Relaxed structures: Pm-3m SrMg(111) on Pmmn Cu3Al(100)

3 cells of SrMg(111) on 4 of Cu3Al(100), with [11-2] along [010]; the film is strained by +1.5% and −0.4% in the plane and −0.2% along its normal. The learned potential PET-MAD placed the film on the substrate, for up to three pairs of terminations. DFT then relaxed up to 6 Å on each side of the interface, with the rest of the substrate held and the rest of the film rigid, and the same atoms of each slab alone.

The interface (24 Al, 72 Cu, 15 Mg and 15 Sr atoms), relaxed in r2SCAN+rVV10:
126
Lattice="0 10.1922 0 -8.9964 -5.0961 0 0 0 38.4" pbc="T T F"
Al -5.239 -2.55 7.624
Al -5.239 2.546 7.624
Al -0.741 2.546 7.624
Al -0.741 7.642 7.624
Cu -7.488 -3.824 7.716
Cu -7.492 -1.276 7.716
Cu -2.994 -1.276 7.716
Cu -5.243 -0.002 7.716
Cu -0.745 -0.002 7.716
Cu -7.488 1.272 7.716
Cu -2.99 1.272 7.716
Cu -7.492 3.82 7.716
Cu -2.994 3.82 7.716
Cu -5.243 5.094 7.716
Cu -0.745 5.094 7.716
Cu -2.99 6.368 7.716
Cu -8.276 -2.55 9.793
Cu -6.02 -1.284 9.788
Al -8.262 0 9.78
Al -3.764 0 9.78
Cu -6.018 1.283 9.79
Cu -1.52 1.283 9.79
Cu -8.276 2.546 9.793
Cu -3.778 2.546 9.793
Cu -6.02 3.812 9.788
Cu -1.522 3.812 9.788
Al -8.262 5.096 9.78
Al -3.764 5.096 9.78
Cu -6.018 6.379 9.79
Cu -1.52 6.379 9.79
Cu -3.778 7.642 9.793
Cu -1.522 8.908 9.788
Cu -7.493 -3.826 11.86
Al -5.253 -2.547 11.861
Cu -7.493 -1.272 11.859
Cu -2.994 -1.272 11.859
Cu -5.249 -0.001 11.856
Cu -0.75 -0.001 11.856
Cu -7.493 1.27 11.86
Cu -2.995 1.27 11.86
Al -5.253 2.549 11.861
Al -0.755 2.549 11.861
Cu -7.493 3.824 11.859
Cu -2.994 3.824 11.859
Cu -5.249 5.095 11.856
Cu -0.75 5.095 11.856
Cu -2.995 6.366 11.86
Al -0.755 7.645 11.861
Cu -6.033 -1.27 13.935
Al -3.777 0.008 13.917
Cu -8.257 2.558 13.946
Cu -3.765 2.554 13.944
Cu -6.036 3.822 13.949
Al -8.262 5.102 13.943
Cu -6.031 6.37 13.941
Cu -1.534 6.366 13.949
Cu -3.756 7.644 13.935
Cu -1.518 8.922 13.934
Cu -8.263 -2.545 13.954
Al -8.289 0.017 13.96
Cu -6.038 1.284 13.952
Cu -1.521 1.288 13.952
Cu -1.519 3.824 13.961
Al -3.782 5.098 13.95
Al -5.241 -2.56 15.991
Cu -7.476 -1.238 16.007
Cu -2.977 -1.24 15.975
Cu -5.205 0.008 16.002
Cu -0.713 0.008 16.006
Cu -2.975 1.258 16.003
Al -5.24 2.57 16.032
Cu -2.941 3.822 16.016
Cu -5.251 5.095 16.044
Cu -2.972 6.361 16.03
Al -0.751 7.625 16.006
Cu -7.451 -3.826 16.057
Cu -7.474 1.281 16.053
Al -0.722 2.562 16.077
Cu -7.47 3.839 16.059
Cu -0.741 5.102 16.114
Cu -5.989 -1.291 18.03
Cu -3.764 2.489 18.032
Cu -3.763 7.7 17.991
Cu -1.558 8.901 18.028
Cu -8.172 -2.534 18.083
Cu -5.964 1.22 18.091
Cu -1.576 1.209 18.095
Cu -8.363 2.557 18.078
Al -3.77 5.014 18.056
Al -8.247 0.003 18.193
Al -8.292 5.097 18.18
Al -3.775 -0.027 18.298
Cu -6.049 3.77 18.253
Cu -1.523 3.781 18.264
Cu -5.961 6.365 18.255
Cu -1.578 6.375 18.27
Mg -7.065 2.061 20.227
Mg -0.484 2.077 20.226
Mg -3.782 6.733 20.286
Mg -6.678 5.242 20.73
Mg -0.865 5.244 20.727
Sr -6.48 -1.36 20.958
Sr -3.776 3.102 20.951
Sr -1.063 8.853 20.962
Mg -3.783 0.046 22.661
Sr -6.927 1.899 23.645
Sr -0.625 1.897 23.643
Sr -3.76 6.721 23.663
Mg -0.938 8.697 24.845
Mg -6.63 -1.495 24.87
Mg -3.793 3.337 24.853
Sr -3.781 0.094 26.013
Sr -6.78 5.19 26.013
Sr -0.782 5.19 26.013
Mg -6.774 1.786 27.308
Mg -0.777 1.786 27.308
Mg -3.775 6.882 27.308
Sr -6.775 -1.627 28.46
Sr -3.777 3.469 28.46
Sr -0.778 8.565 28.46
Mg -3.775 0.054 29.494
Mg -6.773 5.15 29.494
Mg -0.776 5.15 29.494
Sr -6.778 1.752 30.843
Sr -0.78 1.752 30.843
Sr -3.779 6.848 30.843

The strained slab of Pm-3m SrMg(111) alone (15 Mg and 15 Sr atoms), relaxed in r2SCAN+rVV10:
30
Lattice="0 10.1922 0 -8.9964 -5.0961 0 0 0 25.6" pbc="T T F"
Mg -3.785 -0.383 7.261
Sr -3.737 5.591 7.467
Mg -5.365 2.324 8.193
Mg -2.161 2.319 8.225
Sr -6.968 -1.552 8.608
Sr -0.598 8.67 8.631
Mg -6.469 5.019 9.814
Mg -1.05 5.008 9.837
Mg -3.776 0.35 10.106
Mg -3.759 3.485 10.929
Sr -3.764 7.082 11.088
Sr -6.966 1.724 11.182
Sr -0.575 1.716 11.205
Mg -6.733 -1.573 12.298
Mg -0.805 8.608 12.327
Sr -3.77 0.087 13.495
Sr -6.768 5.183 13.495
Sr -0.771 5.183 13.495
Mg -6.763 1.78 14.79
Mg -0.765 1.78 14.79
Mg -3.764 6.876 14.79
Sr -6.764 -1.634 15.942
Sr -3.765 3.462 15.942
Sr -0.766 8.558 15.942
Mg -3.763 0.047 16.976
Mg -6.762 5.144 16.976
Mg -0.765 5.144 16.976
Sr -6.766 1.746 18.325
Sr -0.769 1.746 18.325
Sr -3.768 6.842 18.325

The interface (24 Al, 72 Cu, 15 Mg and 15 Sr atoms), relaxed in r2SCAN+rVV10:
126
Lattice="0 10.1922 0 -8.9964 -5.0961 0 0 0 35.84" pbc="T T F"
Al -5.239 -2.55 6.571
Al -5.239 2.546 6.571
Al -0.741 2.546 6.571
Al -0.741 7.642 6.571
Cu -7.488 -3.824 6.663
Cu -7.492 -1.276 6.664
Cu -2.994 -1.276 6.664
Cu -5.243 -0.002 6.663
Cu -0.745 -0.002 6.663
Cu -7.488 1.272 6.663
Cu -2.99 1.272 6.663
Cu -7.492 3.82 6.664
Cu -2.994 3.82 6.664
Cu -5.243 5.094 6.663
Cu -0.745 5.094 6.663
Cu -2.99 6.368 6.663
Cu -8.276 -2.55 8.741
Cu -6.02 -1.284 8.735
Al -8.262 0 8.727
Al -3.764 0 8.727
Cu -6.018 1.283 8.737
Cu -1.52 1.283 8.737
Cu -8.276 2.546 8.741
Cu -3.778 2.546 8.741
Cu -6.02 3.812 8.735
Cu -1.522 3.812 8.735
Al -8.262 5.096 8.727
Al -3.764 5.096 8.727
Cu -6.018 6.379 8.737
Cu -1.52 6.379 8.737
Cu -3.778 7.642 8.741
Cu -1.522 8.908 8.735
Cu -7.493 -3.826 10.807
Al -5.253 -2.547 10.809
Cu -7.493 -1.272 10.807
Cu -2.994 -1.272 10.807
Cu -5.249 -0.001 10.804
Cu -0.75 -0.001 10.804
Cu -7.493 1.27 10.807
Cu -2.995 1.27 10.807
Al -5.253 2.549 10.809
Al -0.755 2.549 10.809
Cu -7.493 3.824 10.807
Cu -2.994 3.824 10.807
Cu -5.249 5.095 10.804
Cu -0.75 5.095 10.804
Cu -2.995 6.366 10.807
Al -0.755 7.645 10.809
Cu -8.261 -2.543 12.898
Cu -6.018 -1.271 12.88
Al -8.267 0.006 12.851
Al -3.759 0.003 12.895
Cu -6.014 1.293 12.903
Cu -1.534 1.281 12.888
Cu -8.261 2.558 12.878
Cu -3.75 2.552 12.9
Cu -6.034 3.836 12.909
Cu -1.539 3.832 12.875
Al -8.281 5.096 12.895
Al -3.79 5.09 12.899
Cu -6.013 6.386 12.901
Cu -1.537 6.387 12.9
Cu -3.765 7.66 12.901
Cu -1.536 8.929 12.902
Cu -7.434 -3.846 14.942
Cu -7.438 -1.213 14.935
Cu -5.186 -0.017 14.941
Cu -7.513 1.285 14.926
Al -0.791 2.554 14.93
Cu -0.694 5.075 14.916
Cu -3.022 6.371 14.945
Al -5.235 -2.528 15.027
Cu -2.95 -1.268 15.036
Cu -0.746 0.035 14.998
Cu -2.975 1.263 15.02
Al -5.195 2.616 14.973
Cu -7.46 3.817 14.994
Cu -2.958 3.855 15.009
Cu -5.235 5.119 15.043
Al -0.704 7.705 14.964
Cu -8.269 -2.544 16.797
Cu -6.047 1.237 16.821
Cu -1.514 6.321 16.817
Al -8.271 5.082 17.021
Cu -6.079 -1.261 17.119
Cu -8.282 2.478 17.146
Cu -3.775 2.5 17.099
Cu -1.479 3.827 17.099
Cu -3.762 7.583 17.105
Al -3.749 -0.062 17.175
Al -8.278 -0.018 17.228
Cu -1.526 1.292 17.202
Cu -6.074 3.8 17.189
Al -3.809 5.031 17.182
Cu -6.022 6.386 17.217
Cu -1.492 8.901 17.178
Mg -4.956 -1.84 19.416
Mg -2.529 3.246 19.416
Sr -8.235 -2.906 19.479
Sr -5.609 1.593 19.471
Sr -1.873 6.699 19.474
Mg -8.234 3.75 19.556
Sr -2.255 0.08 21.089
Sr -5.217 5.175 21.066
Sr -8.228 0.105 21.516
Mg -8.215 -3.406 22.727
Mg -5.136 1.84 22.733
Mg -2.289 6.936 22.746
Sr -5.238 -1.628 23.507
Sr -8.21 3.446 23.505
Sr -2.192 3.472 23.492
Mg -8.221 0.05 24.889
Mg -2.224 0.05 24.889
Mg -5.222 5.146 24.889
Sr -8.224 -3.361 26.03
Sr -5.225 1.735 26.03
Sr -2.226 6.831 26.03
Mg -5.22 -1.67 27.474
Mg -8.219 3.426 27.474
Mg -2.221 3.426 27.474
Sr -8.218 0.004 28.483
Sr -2.22 0.004 28.483
Sr -5.219 5.1 28.483
Mg -8.218 -3.441 29.318
Mg -5.219 1.655 29.318
Mg -2.221 6.751 29.318

The strained slab of Pm-3m SrMg(111) alone (15 Mg and 15 Sr atoms), relaxed in r2SCAN+rVV10:
30
Lattice="0 10.1922 0 -8.9964 -5.0961 0 0 0 24" pbc="T T F"
Sr -8.213 -3.263 6.746
Sr -5.215 1.833 6.746
Sr -2.216 6.929 6.746
Mg -5.215 -1.561 8.163
Mg -8.214 3.535 8.163
Mg -2.216 3.535 8.163
Sr -8.213 0.111 9.218
Sr -2.216 0.111 9.218
Sr -5.214 5.207 9.218
Mg -8.218 -3.31 10.283
Mg -5.219 1.786 10.283
Mg -2.221 6.882 10.283
Sr -5.214 -1.62 11.675
Sr -8.213 3.476 11.675
Sr -2.215 3.476 11.675
Mg -8.213 0.068 12.793
Mg -2.216 0.068 12.793
Mg -5.214 5.164 12.793
Sr -8.216 -3.343 13.934
Sr -5.217 1.754 13.934
Sr -2.218 6.85 13.934
Mg -5.212 -1.651 15.378
Mg -8.21 3.445 15.378
Mg -2.213 3.445 15.378
Sr -8.21 0.023 16.387
Sr -2.212 0.023 16.387
Sr -5.211 5.119 16.387
Mg -8.21 -3.423 17.222
Mg -5.211 1.673 17.222
Mg -2.212 6.77 17.222
